Relaxed point defects in Sr2MnFeO6 (Fm-3m)

Each is one defect in a periodic cell, named by the atoms that it adds and removes. Nearby atoms may have rearranged, and its site needn't be the most stable one. Unless it was free, the lattice is the bulk crystal's, which may come from another functional.

One O vacancy (Fe6Mn6O35Sr12, net moment 44.7 μB), relaxed in r2SCAN+U:
59
Lattice="7.6951 -3.8475 3.8475 7.6951 3.8475 -3.8475 -3.8475 3.8475 7.6951" pbc="T T T"
O 7.852 3.846 -2.005
Sr 5.763 1.907 -1.907
Sr 9.617 1.858 -1.858
Fe 3.953 0.001 -0.001
O 5.811 0.004 -0.004
Mn 7.708 0.001 -0.001
O 9.579 0.005 -0.005
Fe 11.49 0.001 -0.001
O 13.494 -0.008 0.008
Mn 15.238 -0.003 0.003
O 3.69 1.856 -0.002
O 7.693 1.916 -0.006
O 11.557 1.935 -0.013
O 5.75 3.799 -0.047
Fe 7.712 3.839 -0.003
Sr 5.774 5.69 1.85
Sr 5.762 -1.908 1.908
Sr 9.611 -1.858 1.858
O 3.696 -0.003 1.852
O 7.696 0.001 1.901
O 11.54 -0.01 1.938
Sr 5.785 1.937 1.941
Sr 9.612 1.943 1.936
O 3.847 3.843 1.909
Sr 1.927 1.998 2.005
O 7.698 3.86 1.952
O 5.761 -0.045 3.795
Fe 7.703 -0.008 3.836
Mn 11.525 0.005 3.837
O 3.85 1.895 3.835
O 11.538 1.886 3.847
O 4.005 5.852 3.849
O 7.842 -2.014 3.851
O 1.945 -0.003 3.876
Mn 3.84 -0.009 3.854
O 9.629 0.03 3.854
O -0.001 1.939 3.852
O 7.702 1.969 3.855
O 5.792 3.819 3.851
Mn 7.687 3.841 3.857
O 1.903 3.895 3.896
Fe 3.865 3.851 3.856
O 9.608 3.9 3.893
O 3.855 -0.008 5.726
Sr 9.6 1.903 5.746
Sr 5.752 -1.898 5.793
O 7.69 0 5.809
Sr 1.938 1.907 5.758
Sr 5.764 1.912 5.752
O -0.158 3.85 5.839
O 3.845 3.853 5.779
O 7.709 3.86 5.76
Fe 3.856 0.012 7.703
O 5.781 -0.007 7.665
Mn 7.677 0.01 7.69
O 3.848 1.947 7.695
O 7.693 1.91 7.705
O -0.152 1.996 7.698
O 3.994 -0.004 9.709
